Relaxed structures: Fm-3m GeTe(100) on I-42d MgGeP2(001)

2 cells of GeTe(100) on 1 of MgGeP2(001), with [010] along [100]; the film is strained by −3.4% and −3.4% in the plane and −0.1% along its normal. The learned potential PET-MAD placed the film on the substrate, for up to three pairs of terminations. DFT then relaxed up to 6 Å on each side of the interface, with the rest of the substrate held and the rest of the film rigid, and the same atoms of each slab alone.

The strained slab of Fm-3m GeTe(100) alone (16 Ge and 16 Te atoms), relaxed in r2SCAN+rVV10:
32
Lattice="5.7457 0 0 0 5.7457 0 0 0 34.56" pbc="T T F"
Te 5.112 1.781 6.836
Te 2.238 4.654 6.836
Ge 2.119 1.889 7.08
Ge 4.992 4.761 7.084
Ge 5.028 1.85 9.694
Ge 2.155 4.723 9.694
Te 2.235 1.777 9.833
Te 5.108 4.651 9.835
Ge 2.21 1.805 12.826
Te 5.083 1.805 12.826
Te 2.21 4.678 12.826
Ge 5.083 4.678 12.826
Te 2.21 1.805 15.796
Ge 5.083 1.805 15.796
Ge 2.21 4.678 15.796
Te 5.083 4.678 15.796
Ge 2.21 1.805 18.766
Te 5.083 1.805 18.766
Te 2.21 4.678 18.766
Ge 5.083 4.678 18.766
Te 2.21 1.805 21.737
Ge 5.083 1.805 21.737
Ge 2.21 4.678 21.737
Te 5.083 4.678 21.737
Te 5.122 1.77 24.72
Te 2.249 4.643 24.72
Ge 2.173 1.824 24.86
Ge 5.046 4.697 24.86
Ge 4.993 1.885 27.498
Ge 2.12 4.758 27.498
Te 2.263 1.758 27.733
Te 5.136 4.63 27.733
